Relaxed surfaces of Ge3S2Se (Pnma)

Miller indices refer to the conventional cell with roughly a = 8.5 Å, b = 3.7 Å, c = 17.0 Å. A slab's termination, or an adsorbate's site, needn't be the most stable one. Unless it was free, the lattice is the bulk crystal's, which may come from another functional.

A (100) slab (24 Ge, 16 S and 8 Se atoms), relaxed in r2SCAN+rVV10:
48
Lattice="3.6884 0 0 0 16.9946 0 0 0 31.0779" pbc="T T F"
Ge 2.766 2.672 7.056
S 2.766 5.026 7.417
Ge 0.922 16.872 8.088
Se 0.922 7.873 8.537
S 0.922 2.216 8.616
Ge 0.922 5.374 8.973
Ge 2.766 13.949 9.353
Se 2.766 16.454 9.789
S 2.766 10.759 9.87
Ge 2.766 8.374 10.196
S 0.922 13.689 10.949
Ge 2.766 5.667 11.216
Ge 0.922 11.335 11.364
S 2.766 3.341 11.621
Ge 0.922 8.596 12.356
S 0.922 6.231 12.717
Se 0.922 0.579 12.81
Ge 0.922 3.074 13.197
Ge 2.766 11.571 13.641
Se 2.766 9.077 14.017
S 2.766 14.719 14.129
Ge 2.766 0.102 14.467
S 0.922 11.831 15.221
Ge 2.766 2.827 15.45
Ge 0.922 14.167 15.628
S 2.766 5.163 15.856
Ge 0.922 16.893 16.611
S 0.922 2.276 16.949
Se 0.922 7.918 17.061
Ge 0.922 5.423 17.437
Ge 2.766 13.921 17.881
Se 2.766 16.416 18.268
S 2.766 10.764 18.361
Ge 2.766 8.399 18.722
S 0.922 13.653 19.457
Ge 2.766 5.66 19.714
Ge 0.922 11.328 19.862
S 2.766 3.306 20.129
Ge 0.922 8.621 20.882
S 0.922 6.236 21.208
Se 0.922 0.541 21.289
Ge 0.922 3.046 21.725
Ge 2.766 11.621 22.105
Se 2.766 9.121 22.541
S 2.766 14.779 22.462
Ge 2.766 0.122 22.99
S 0.922 11.969 23.661
Ge 0.922 14.323 24.022

A (013) slab (48 Ge, 32 S and 16 Se atoms), relaxed in r2SCAN+rVV10:
96
Lattice="8.4665 0 0 0 20.2795 0 0 0 24.9633" pbc="T T F"
Ge 7.546 2.251 7.096
Ge 5.154 12.39 7.096
Se 2.715 2.918 7.196
Ge 6.352 8.772 7.163
Se 1.518 13.058 7.196
Ge 6.347 18.912 7.163
Ge 0.102 5.659 7.253
Ge 4.131 15.799 7.253
S 3.82 6.243 7.364
S 2.669 9.618 7.374
S 0.414 16.383 7.364
S 1.565 19.758 7.374
Se 5.79 0.835 8.237
Se 6.909 10.974 8.237
Ge 1.192 1.473 8.398
S 7.019 4.213 8.352
Ge 3.041 11.612 8.398
S 5.681 14.353 8.352
Ge 2.323 4.926 8.456
S 8.018 7.652 8.456
Ge 4.092 8.207 8.464
Ge 1.911 15.065 8.456
S 4.682 17.791 8.456
Ge 0.141 18.347 8.464
Ge 7.35 0.346 10.134
Ge 6.484 6.947 10.148
Ge 5.35 10.486 10.134
Ge 6.216 17.087 10.148
Ge 8.441 3.766 10.225
Ge 4.259 13.906 10.225
Se 2.66 1.041 10.419
S 3.719 4.372 10.367
S 2.767 7.763 10.441
Se 1.573 11.181 10.419
S 0.515 14.512 10.367
S 1.466 17.903 10.441
S 6.924 2.327 11.438
S 5.775 12.467 11.438
S 8.06 5.721 11.53
Se 6.962 9.069 11.454
S 4.64 15.86 11.53
Se 5.738 19.209 11.454
Ge 4.192 6.282 11.69
Ge 3.169 9.752 11.723
Ge 0.041 16.422 11.69
Ge 1.065 19.892 11.723
Ge 2.212 3.106 11.771
Ge 2.021 13.246 11.771
Ge 6.445 5.021 13.193
Ge 5.298 8.515 13.24
Ge 6.254 15.161 13.193
Ge 7.402 18.655 13.24
Ge 8.426 1.845 13.274
Ge 4.274 11.985 13.274
S 3.827 2.407 13.433
S 0.406 12.546 13.433
S 2.691 5.8 13.526
Se 1.504 9.198 13.51
S 1.542 15.94 13.526
Se 2.729 19.337 13.51
S 7.001 0.364 14.522
Se 6.893 7.086 14.544
S 5.699 10.504 14.522
Se 5.807 17.226 14.544
S 7.952 3.755 14.596
S 4.748 13.895 14.596
Ge 4.207 4.361 14.738
Ge 0.026 14.501 14.738
Ge 2.25 1.18 14.816
Ge 3.116 7.781 14.829
Ge 1.983 11.32 14.816
Ge 1.117 17.92 14.829
S 3.785 0.476 16.507
Ge 6.556 3.202 16.508
Ge 4.374 10.06 16.5
S 0.448 10.615 16.507
Ge 6.144 13.341 16.508
Ge 8.325 20.199 16.5
S 2.785 3.914 16.611
Ge 5.425 6.655 16.566
S 1.448 14.054 16.611
Ge 7.274 16.794 16.566
Se 1.557 7.293 16.726
Se 2.676 17.432 16.726
S 8.053 1.884 17.6
S 5.798 8.649 17.589
S 4.647 12.024 17.6
S 6.902 18.789 17.589
Ge 4.335 2.468 17.71
Ge 8.364 12.608 17.71
Se 6.949 5.209 17.767
Ge 2.114 9.495 17.8
Se 5.751 15.349 17.767
Ge 2.119 19.635 17.8
Ge 3.313 5.877 17.868
Ge 0.92 16.016 17.868

A (001) slab (12 Ge, 8 S and 4 Se atoms), relaxed in r2SCAN+rVV10:
24
Lattice="3.6884 0 0 0 8.4665 0 0 0 30.7158" pbc="T T F"
Ge 0.922 0.61 7.119
Se 2.766 2.296 7.442
S 2.766 6.494 9.011
Ge 0.922 7.861 9.389
Ge 2.766 1.985 9.929
S 0.922 3.545 10.225
S 0.922 7.961 11.727
Ge 2.766 6.381 12.072
Ge 0.922 4.115 12.539
S 2.766 2.66 13.191
Se 2.766 6.952 14.587
Ge 0.922 5.328 15.164
Ge 2.766 3.138 15.552
Se 0.922 1.515 16.129
S 0.922 5.807 17.525
Ge 2.766 4.352 18.177
Ge 0.922 2.085 18.643
S 2.766 0.505 18.989
S 2.766 4.922 20.491
Ge 0.922 6.482 20.787
Ge 2.766 0.606 21.327
S 0.922 1.973 21.705
Se 0.922 6.171 23.273
Ge 2.766 7.857 23.597

A (112) slab (48 Ge, 32 S and 16 Se atoms), relaxed in r2SCAN+rVV10:
96
Lattice="9.2351 0 0 2.9462 18.2908 0 0 0 26.5218" pbc="T T F"
Se 7.039 12.807 6.97
Ge 9.798 15.26 7.326
Ge 2.482 2.8 7.515
Ge 4.16 6.054 7.558
Ge 3.371 17.852 7.605
S 7.283 9.241 7.974
Se 9.382 1.992 8.123
S 3.686 8.182 8.094
S 2.028 5.024 8.173
Ge 10.13 11.659 8.153
Ge 7.409 14.702 8.328
S 10.395 17.337 8.353
Ge 7.636 11.281 8.802
Se 5.92 2.82 8.864
S 7.685 5.852 8.942
Ge 1.598 8.066 9.037
S 6.898 18.101 9.034
S 10.541 13.847 9.118
S 5.248 15.062 9.08
Ge 3.79 2.026 9.605
Ge 5.628 5.123 9.569
Ge 4.91 17.306 9.742
Ge 7.965 7.965 9.78
Se 1.89 10.42 10.084
Se 5.476 11.625 10.092
Ge 0.797 1.654 10.521
Ge 2.611 4.804 10.462
Ge 8.602 14.008 10.504
Ge 11.088 16.722 10.587
S 5.829 8.126 11.144
S 2.25 7.027 11.178
Ge 8.912 10.374 11.216
Se 7.792 0.819 11.338
S 9.712 3.88 11.296
Ge 5.817 13.808 11.268
S 8.903 16.088 11.467
S 6.13 4.72 11.967
Se 4.314 1.726 12.059
Ge 9.3 6.94 12.138
Ge 6.196 10.271 12.1
S 5.341 16.937 12.088
S 3.656 13.78 12.192
S 9.22 12.611 12.252
Ge 3.974 4.103 12.813
Ge 2.091 0.897 12.879
Ge 3.267 15.986 12.947
Ge 6.526 6.815 12.976
Se 3.958 10.387 13.237
Se 9.696 9.154 13.285
Ge 7.128 12.726 13.545
Ge 8.617 0.353 13.642
Ge 1.153 3.555 13.574
Ge 9.68 15.438 13.708
S 9.998 5.761 14.33
S 4.435 6.931 14.269
S 8.314 2.605 14.433
Ge 7.459 9.27 14.422
Ge 4.355 12.601 14.383
Se 9.34 17.815 14.463
S 7.524 14.821 14.554
S 4.752 3.453 15.054
Se 2.917 0.431 15.184
S 3.943 15.661 15.226
Ge 7.838 5.733 15.254
Ge 4.743 9.167 15.306
S 2.17 12.514 15.344
S 7.825 11.415 15.378
Ge 2.566 2.82 15.935
Ge 5.052 5.533 16.017
Ge 3.622 17.887 16.001
Ge 11.043 14.737 16.06
Se 8.178 7.916 16.43
Se 2.529 9.121 16.438
Ge 5.69 11.576 16.742
Ge 8.745 2.235 16.78
Ge 9.864 17.515 16.917
Ge 8.026 14.418 16.952
S 8.406 4.48 17.442
S 3.113 5.694 17.404
S 6.757 1.44 17.487
Ge 2.822 11.476 17.485
S 5.969 13.689 17.58
Ge 6.019 8.26 17.72
Se 7.734 16.721 17.658
S 3.259 2.204 18.169
Ge 6.245 4.839 18.194
S 2.392 14.517 18.349
Ge 3.524 7.882 18.368
S 9.968 11.359 18.428
Se 4.272 17.549 18.399
S 6.372 10.3 18.548
Ge 1.048 1.689 18.917
Ge 9.494 13.487 18.963
Ge 11.173 16.741 19.007
Ge 3.857 4.281 19.196
Se 6.616 6.734 19.552

A (102) slab (24 Ge, 16 S and 8 Se atoms), relaxed in r2SCAN+rVV10:
48
Lattice="3.6884 0 0 0 23.9905 0 0 0 25.0914" pbc="T T F"
S 2.766 3.728 6.991
S 2.766 9.166 7.178
S 2.766 17.822 7.348
Ge 0.922 12.376 7.48
Ge 0.922 5.092 7.701
Se 0.922 0.665 7.954
Ge 0.922 9.938 8.399
Ge 0.922 18.463 8.626
Ge 2.766 2.136 8.804
Se 2.766 13.388 8.851
Ge 2.766 7.054 9.042
S 2.766 21.82 9.082
Ge 0.922 23.103 9.997
S 0.922 8.279 10.073
Ge 0.922 4.013 10.165
Se 0.922 16.425 10.236
Ge 2.766 11.459 10.484
Ge 2.766 19.836 10.453
Se 2.766 5.356 11.145
Ge 2.766 0.997 11.397
Ge 2.766 17.26 11.701
S 0.922 12.403 11.761
S 0.922 20.623 11.884
S 0.922 2.398 12.089
S 2.766 9.641 13.002
S 2.766 15.406 13.207
S 2.766 23.627 13.33
Ge 0.922 18.77 13.39
Ge 0.922 11.042 13.695
Se 0.922 6.683 13.947
Ge 0.922 0.58 14.608
Ge 0.922 16.194 14.639
Ge 2.766 8.026 14.926
Se 2.766 19.604 14.855
S 2.766 3.76 15.018
Ge 2.766 12.926 15.094
Ge 0.922 4.985 16.05
S 0.922 14.21 16.009
Se 0.922 22.641 16.24
Ge 0.922 9.903 16.288
Ge 2.766 17.567 16.466
Ge 2.766 2.101 16.692
Se 2.766 11.373 17.138
Ge 2.766 6.947 17.39
Ge 2.766 23.653 17.612
S 0.922 18.208 17.744
S 0.922 2.873 17.913
S 0.922 8.311 18.1

A (301) slab (48 Ge, 32 S and 16 Se atoms), relaxed in r2SCAN+rVV10:
96
Lattice="3.6884 0 0 0 51.6821 0 0 0 28.9983" pbc="T T F"
Ge 2.766 2.444 7.044
S 2.766 4.84 6.994
Se 0.922 7.842 7.663
Ge 2.766 13.455 7.705
Ge 0.922 5.409 8.466
S 0.922 2.325 8.658
S 2.766 11.141 8.662
Ge 0.922 51.605 8.726
Ge 2.766 8.466 9.243
S 0.922 14.046 9.175
Ge 2.766 37.643 9.948
S 2.766 40.026 9.999
Ge 0.922 11.838 10.118
Se 0.922 17.951 10.094
Ge 2.766 49.054 10.52
Se 2.766 51.612 10.467
Ge 2.766 6.159 10.707
Se 0.922 42.989 10.681
Ge 0.922 35.019 11.341
S 2.766 3.963 11.434
Ge 0.922 9.309 11.362
Ge 0.922 40.591 11.488
S 2.766 46.037 11.53
S 0.922 37.405 11.554
Ge 2.766 17.93 11.667
S 0.922 6.973 12.045
S 2.766 15.464 12.145
S 0.922 49.102 12.128
Ge 2.766 43.744 12.242
Ge 2.766 12.428 12.283
Ge 2.766 20.727 12.297
S 2.766 23.193 12.416
Se 2.766 9.942 12.937
Ge 2.766 32.296 12.948
Ge 0.922 46.841 12.926
Ge 0.922 4.011 13.088
Se 0.922 26.157 13.094
Se 2.766 34.833 13.08
Se 0.922 1.525 13.268
Ge 0.922 15.318 13.675
Ge 2.766 41.219 13.675
S 0.922 12.882 13.772
S 0.922 20.503 13.889
Ge 0.922 23.739 13.882
S 2.766 29.201 13.936
Ge 0.922 18.121 13.969
S 2.766 38.965 14.438
Ge 0.922 44.317 14.354
Ge 2.766 26.905 14.644
S 0.922 32.256 14.56
Ge 2.766 1.418 15.029
S 0.922 42.02 15.062
Ge 2.766 47.482 15.116
S 2.766 50.718 15.109
S 2.766 6.657 15.227
Ge 2.766 4.221 15.323
Ge 0.922 30.002 15.323
Se 2.766 18.014 15.73
Ge 2.766 15.528 15.91
Se 0.922 36.388 15.918
Se 2.766 45.064 15.904
Se 0.922 9.597 16.061
Ge 2.766 24.38 16.072
Ge 0.922 38.925 16.051
S 0.922 48.028 16.582
Ge 0.922 7.111 16.716
Ge 0.922 50.494 16.701
Ge 0.922 27.477 16.757
S 0.922 4.075 16.854
S 2.766 22.119 16.87
S 2.766 12.566 16.953
Ge 0.922 1.609 17.331
S 2.766 33.816 17.444
S 0.922 25.185 17.468
Ge 2.766 30.63 17.51
Ge 2.766 10.23 17.636
S 0.922 15.576 17.564
Ge 2.766 36.202 17.657
Ge 0.922 13.38 18.292
Se 2.766 28.232 18.318
Se 0.922 19.609 18.531
Ge 0.922 22.167 18.478
Se 2.766 1.588 18.905
Ge 2.766 7.701 18.88
S 0.922 31.195 19
Ge 0.922 33.578 19.05
S 2.766 5.493 19.823
Ge 0.922 11.073 19.756
S 0.922 8.398 20.336
S 2.766 17.214 20.341
Ge 2.766 19.616 20.272
Ge 2.766 14.13 20.532
Ge 0.922 6.084 21.293
Se 2.766 11.697 21.335
S 0.922 14.699 22.005
Ge 0.922 17.095 21.955

A (201) slab (36 Ge, 24 S and 12 Se atoms), relaxed in r2SCAN+rVV10:
72
Lattice="3.6884 0 0 0 35.0279 0 0 0 28.3258" pbc="T T F"
S 2.766 2.787 7.041
Ge 2.766 11.455 7.127
Ge 2.766 0.401 7.267
Se 0.922 5.834 7.484
S 2.766 9.214 8.24
Ge 0.922 3.467 8.465
S 0.922 12.147 8.552
S 0.922 0.396 8.885
Ge 2.766 6.572 9.013
Ge 0.922 33.028 9.102
Se 0.922 16.132 9.205
Ge 0.922 10.009 9.644
Ge 2.766 4.385 10.645
Ge 2.766 16.215 10.776
Se 2.766 33.137 10.839
Ge 2.766 30.585 11.046
Ge 0.922 7.574 11.068
Ge 2.766 19.052 11.227
S 2.766 21.52 11.178
S 2.766 13.783 11.409
S 2.766 2.245 11.518
Se 0.922 24.535 11.634
Ge 2.766 10.753 11.76
S 0.922 5.292 11.922
S 2.766 27.638 12.259
Se 2.766 8.322 12.593
Ge 0.922 22.182 12.597
S 0.922 30.735 12.648
S 0.922 18.931 12.831
Ge 0.922 13.739 12.946
Ge 0.922 16.558 13.059
Ge 2.766 25.396 13.127
Ge 0.922 2.399 13.166
S 0.922 11.315 13.211
Se 0.922 34.958 13.501
Ge 0.922 28.534 13.595
Ge 2.766 22.985 14.731
Se 2.766 16.56 14.824
S 2.766 5.175 15.114
Ge 2.766 14.092 15.16
Ge 0.922 26.123 15.199
Ge 2.766 34.96 15.267
Ge 2.766 2.752 15.38
S 2.766 32.588 15.495
Se 0.922 8.169 15.733
S 2.766 20.783 15.678
Ge 2.766 29.336 15.729
S 0.922 23.881 16.067
S 2.766 11.198 16.404
Ge 0.922 5.738 16.566
Se 2.766 26.984 16.692
S 0.922 14.246 16.808
S 0.922 2.708 16.917
S 0.922 29.999 17.148
Ge 0.922 32.466 17.099
Ge 2.766 8.917 17.258
Ge 0.922 20.933 17.279
Ge 0.922 0.276 17.55
Se 0.922 18.381 17.487
Ge 0.922 12.106 17.681
Ge 2.766 6.482 18.682
Se 2.766 0.358 19.121
Ge 2.766 18.49 19.224
Ge 0.922 9.918 19.313
S 2.766 16.095 19.441
S 2.766 4.344 19.774
Ge 2.766 13.024 19.861
S 0.922 7.277 20.086
Se 2.766 10.657 20.842
Ge 0.922 16.09 21.059
Ge 0.922 5.036 21.199
S 0.922 13.704 21.285

A (101) slab (24 Ge, 16 S and 8 Se atoms), relaxed in r2SCAN+rVV10:
48
Lattice="3.6884 0 0 0 18.9868 0 0 0 31.55" pbc="T T F"
S 2.766 1.519 7.101
Ge 0.922 1.659 8.513
Se 0.922 18.167 9.341
Se 0.922 7.676 9.711
S 2.766 10.877 9.717
S 2.766 4.644 9.952
Ge 2.766 2.356 10.656
Ge 0.922 12.016 10.763
Ge 2.766 8.825 10.967
Ge 2.766 18.514 10.983
Ge 0.922 5.614 11.205
S 2.766 16.229 11.852
S 0.922 2.608 12.291
Ge 0.922 10.16 12.79
Ge 2.766 13.3 12.839
Ge 0.922 0.367 13.037
Ge 2.766 6.941 13.105
Ge 0.922 16.46 13.423
S 0.922 8.06 14.186
Se 2.766 11.119 14.186
S 0.922 14.185 14.162
S 2.766 5.036 14.474
Se 2.766 0.66 14.75
Ge 2.766 17.246 15.542
Ge 0.922 5.516 16.008
Se 0.922 3.115 16.8
S 0.922 17.727 17.076
S 2.766 8.577 17.389
Se 0.922 11.643 17.364
S 2.766 14.702 17.364
Ge 2.766 6.302 18.127
Ge 0.922 15.821 18.445
Ge 2.766 3.408 18.513
Ge 0.922 9.462 18.711
Ge 2.766 12.602 18.76
S 2.766 1.167 19.259
S 0.922 6.533 19.698
Ge 2.766 17.149 20.345
Ge 0.922 4.248 20.567
Ge 0.922 13.937 20.583
Ge 2.766 10.746 20.787
Ge 0.922 1.42 20.894
S 0.922 18.119 21.598
S 0.922 11.885 21.833
Se 2.766 15.086 21.839
Se 2.766 4.595 22.209
Ge 2.766 2.116 23.037
S 0.922 2.256 24.449

A (212) slab (60 Ge, 40 S and 20 Se atoms), relaxed in r2SCAN+rVV10:
120
Lattice="11.2294 0 0 4.846 17.8816 0 0 0 28.8712" pbc="T T F"
Se 12.874 12.242 7.014
Ge 4.371 14.505 8.066
S 12.286 8.795 8.239
Ge 13.002 14.204 8.321
S 10.797 14.811 8.419
S 12.683 17.746 8.701
Ge 10.502 17.206 8.77
Se 10.032 2.731 8.923
Ge 7.179 16.946 8.869
Ge 7.681 2.186 8.958
Ge 12.679 10.844 9.014
Ge 4.064 10.96 9.122
S 4.794 16.613 9.1
Se 2.187 1.525 9.263
Ge 4.683 2.097 9.286
Ge 9.827 5.1 9.487
S 12.111 5.484 9.486
Se 10.29 11.5 9.615
S 4.411 4.377 9.741
Ge 6.767 5.183 9.781
S 6.407 7.359 9.991
S 4.433 13.162 10.065
Ge 12.34 7.606 10.227
Ge 4.094 7.449 10.33
Ge 10.556 13.755 10.65
Ge 13.44 13.592 10.794
S 9.967 8.082 10.927
S 8.201 14.043 10.934
Se 4.319 9.812 11.333
S 10.174 16.96 11.314
Ge 4.813 16.158 11.436
Ge 7.914 16.317 11.399
Se 7.524 1.915 11.623
Ge 13.103 10.007 11.743
S 13.653 15.724 11.682
Ge 2.129 1.288 11.764
Ge 5.129 1.389 11.759
Ge 10.276 10.249 11.815
Se 10.889 0.728 11.975
Ge 4.233 4.224 12.116
S 9.604 4.686 12.064
Ge 7.306 4.304 12.213
Se 7.812 10.682 12.196
S 1.877 3.571 12.34
S 3.996 6.502 12.599
S 13.343 12.303 12.734
Ge 12.826 6.663 12.921
Ge 9.896 6.836 12.964
Ge 11.007 12.687 13.281
Ge 8.069 12.954 13.264
S 7.545 7.264 13.508
S 5.711 13.147 13.608
S 7.757 16.103 13.804
Se 13.131 8.915 14.013
Ge 13.703 15.202 14.064
Ge 5.418 15.408 14.122
Se 5.084 1.099 14.26
S 11.33 14.843 14.257
Ge 11.017 0.336 14.437
Ge 2.636 0.529 14.435
Ge 10.683 9.268 14.442
Ge 7.815 9.478 14.43
S 7.168 3.904 14.614
Se 13.415 17.648 14.612
Ge 1.851 3.339 14.749
Ge 4.796 3.544 14.807
Se 5.367 9.832 14.859
S 10.741 2.644 15.068
S 1.558 5.599 15.263
S 10.953 11.483 15.363
Ge 10.429 5.792 15.607
Ge 7.492 6.06 15.591
Ge 8.603 11.911 15.907
Ge 5.673 12.083 15.95
S 5.156 6.443 16.138
S 14.502 12.244 16.272
S 5.391 15.176 16.532
Se 10.687 8.064 16.675
Ge 11.192 14.443 16.658
S 8.894 14.06 16.807
Ge 14.265 14.523 16.755
Se 2.763 0.137 16.896
Ge 8.223 8.497 17.056
Ge 5.396 8.74 17.128
Ge 13.369 17.358 17.112
Ge 5.14 17.458 17.107
S 4.845 3.023 17.19
Se 10.974 16.832 17.248
Ge 2.456 2.589 17.435
Ge 10.584 2.43 17.472
Se 2.95 8.935 17.538
S 8.325 1.787 17.557
S 10.297 4.704 17.937
S 8.531 10.664 17.944
Ge 5.058 5.155 18.077
Ge 7.942 4.992 18.221
Ge 3.175 11.298 18.541
Ge 6.159 11.141 18.644
S 2.836 5.585 18.806
S 12.091 11.388 18.881
Ge 11.731 13.564 19.09
S 14.088 14.37 19.13
Se 8.209 7.246 19.256
S 6.388 13.263 19.386
Ge 8.671 13.647 19.385
Ge 13.816 16.65 19.585
Se 5.082 17.221 19.608
Ge 3.205 7.787 19.749
S 2.475 2.134 19.771
Ge 5.82 7.902 19.858
Se 8.466 16.016 19.948
Ge 10.818 16.56 19.913
Ge 11.319 1.801 20.002
Ge 7.997 1.541 20.101
S 5.816 1.001 20.17
S 7.702 3.936 20.452
Ge 5.497 4.542 20.55
S 6.212 9.952 20.632
Ge 2.898 4.242 20.805
Se 5.624 6.505 21.858

A (302) slab (48 Ge, 32 S and 16 Se atoms), relaxed in r2SCAN+rVV10:
96
Lattice="3.6884 0 0 0 53.7223 0 0 0 28.8662" pbc="T T F"
Ge 2.766 10.847 7.205
S 2.766 2.208 7.647
Se 0.922 5.28 7.902
Ge 2.766 53.567 8.014
S 2.766 8.675 8.458
S 0.922 11.622 8.584
Ge 0.922 2.982 9.027
Se 0.922 15.645 9.015
Ge 2.766 6.116 9.384
S 0.922 53.652 9.633
Ge 0.922 9.555 9.807
Ge 0.922 51.279 9.983
Ge 2.766 29.64 10.433
Ge 2.766 15.822 10.578
S 2.766 21.168 10.724
Ge 2.766 18.653 10.862
Ge 2.766 4.013 11.14
Se 0.922 24.215 11.087
Ge 0.922 7.216 11.379
S 2.766 13.438 11.353
S 2.766 27.497 11.73
Se 0.922 34.13 11.675
Se 2.766 51.491 11.717
S 0.922 30.423 11.81
Ge 2.766 10.426 11.878
Ge 2.766 48.962 12.047
S 2.766 1.927 12.144
Ge 0.922 21.857 12.103
S 0.922 4.993 12.365
S 2.766 39.801 12.422
S 0.922 18.639 12.467
Ge 2.766 25.025 12.578
Se 0.922 42.927 12.729
Se 2.766 8.052 12.856
Ge 0.922 13.469 12.894
Ge 0.922 16.281 12.854
Ge 2.766 37.208 12.997
Ge 0.922 28.414 13.104
Ge 2.766 34.467 13.221
S 0.922 11.069 13.294
S 2.766 46.073 13.346
S 0.922 49.19 13.649
Ge 0.922 40.52 13.745
Ge 0.922 2.183 13.774
Ge 2.766 22.84 14.242
Ge 2.766 43.769 14.201
S 2.766 32.296 14.332
Se 0.922 53.457 14.255
S 0.922 37.555 14.534
Se 2.766 16.394 14.611
Ge 0.922 47.011 14.624
Ge 0.922 26.082 14.666
Ge 2.766 13.946 15.092
Ge 2.766 29.33 15.121
S 2.766 20.661 15.217
S 0.922 23.778 15.52
S 2.766 5.059 15.572
Ge 0.922 35.383 15.646
Ge 2.766 41.437 15.763
Ge 0.922 32.642 15.869
Ge 2.766 2.659 15.972
Se 0.922 8.076 16.01
Ge 2.766 53.57 16.012
Se 2.766 26.923 16.137
Ge 0.922 44.826 16.288
S 0.922 30.049 16.445
S 2.766 51.212 16.399
S 2.766 11.136 16.501
S 0.922 14.201 16.722
Ge 0.922 20.889 16.819
Ge 2.766 47.993 16.763
Ge 0.922 5.702 16.988
Se 0.922 18.36 17.15
S 2.766 39.428 17.056
S 0.922 42.354 17.136
Se 2.766 35.721 17.191
S 0.922 2.69 17.513
Ge 2.766 8.913 17.487
Ge 0.922 12.115 17.726
Se 2.766 45.636 17.779
Ge 0.922 51.198 18.004
S 0.922 48.683 18.143
Ge 0.922 0.306 18.288
Ge 0.922 40.211 18.434
Ge 2.766 18.572 18.884
Ge 2.766 6.573 19.059
S 2.766 16.199 19.233
Ge 0.922 10.012 19.482
Ge 2.766 13.147 19.839
Se 2.766 0.483 19.851
S 2.766 4.507 20.283
S 0.922 7.453 20.408
Ge 0.922 16.284 20.852
Se 2.766 10.849 20.964
S 0.922 13.92 21.219
Ge 0.922 5.281 21.661

A (110) slab (48 Ge, 32 S and 16 Se atoms), relaxed in r2SCAN+rVV10:
96
Lattice="9.2351 0 0 0 16.9946 0 0 0 27.5236" pbc="T T F"
Ge 0.087 13.948 7.021
S 0.637 11.785 7.188
Ge 5.765 8.574 7.331
S 6.153 10.794 7.541
Se 6.549 16.469 7.605
Se 2.7 0.575 7.864
Ge 2.308 2.931 8.014
Ge 6.782 14.16 8.101
S 3.058 6.174 8.243
Ge 3.38 8.353 8.573
Ge 4.232 11.311 8.626
S 8.586 5.208 8.723
S 4.605 13.699 8.817
Ge 0.641 0.13 9.008
Ge 9.071 3.116 9.177
Se 1.087 9.02 9.218
S 0.844 14.67 9.227
Ge 1.416 11.558 9.325
Ge 6.439 5.405 9.665
Se 6.695 7.95 9.686
S 6.951 2.341 9.88
Ge 7.202 16.93 9.887
S 3.192 3.261 10.287
Ge 3.585 5.609 10.402
Ge 8.1 14.14 10.366
S 8.372 11.831 10.519
Ge 4.576 8.443 10.847
S 4.818 10.781 10.997
Se 4.898 16.509 10.975
Ge 5.207 14.011 11.152
Ge 1.152 2.917 11.424
Se 1.435 0.476 11.479
S 1.433 6.173 11.558
Ge 1.748 8.548 11.629
S 7.115 5.207 12.034
Ge 2.684 11.33 11.974
Ge 7.478 2.87 12.209
S 3.033 13.679 12.156
Ge 8.405 0.1 12.487
Se 8.75 9.048 12.647
S 8.683 14.709 12.623
Ge 9.133 11.546 12.759
Ge 4.931 5.428 13.027
S 5.383 2.302 13.21
Se 5.265 7.942 13.179
Ge 5.69 16.916 13.296
S 1.77 3.338 13.661
Ge 6.563 14.201 13.745
Ge 2.133 5.704 13.778
S 6.927 11.835 13.863
Ge 3.007 8.419 14.228
S 3.313 10.799 14.314
Se 3.431 16.439 14.345
Ge 3.765 13.925 14.496
Ge 8.799 3.048 14.764
Se 9.182 0.55 14.877
S 0.014 6.211 14.9
Ge 0.292 8.598 15.037
Ge 1.219 11.368 15.315
S 5.664 5.182 15.368
Ge 6.013 2.833 15.549
S 1.581 13.704 15.49
Ge 6.949 0.051 15.895
Se 7.262 8.974 16.044
S 7.264 14.671 15.966
Ge 7.545 11.414 16.099
Ge 3.489 5.514 16.372
S 3.878 2.284 16.526
Se 3.799 8.011 16.549
Ge 4.12 16.941 16.677
S 0.324 3.333 17.005
Ge 5.111 14.107 17.121
Ge 0.597 5.643 17.158
S 5.505 11.758 17.237
Ge 1.495 8.433 17.636
S 1.746 10.838 17.644
Se 2.002 16.448 17.838
Ge 2.258 13.902 17.859
Ge 7.281 3.06 18.199
Se 7.61 0.523 18.305
S 7.852 6.173 18.297
Ge 8.86 11.613 18.347
Ge 8.056 8.628 18.516
S 4.092 5.202 18.707
S 0.111 13.705 18.801
Ge 4.465 2.814 18.898
Ge 5.317 16.851 18.951
S 5.639 14.671 19.28
Ge 1.915 5.663 19.423
Ge 6.389 11.428 19.51
Se 5.997 9.072 19.66
Se 2.147 7.971 19.918
S 2.544 2.297 19.983
Ge 2.932 0.077 20.192
S 8.06 3.288 20.335
Ge 8.61 5.45 20.503
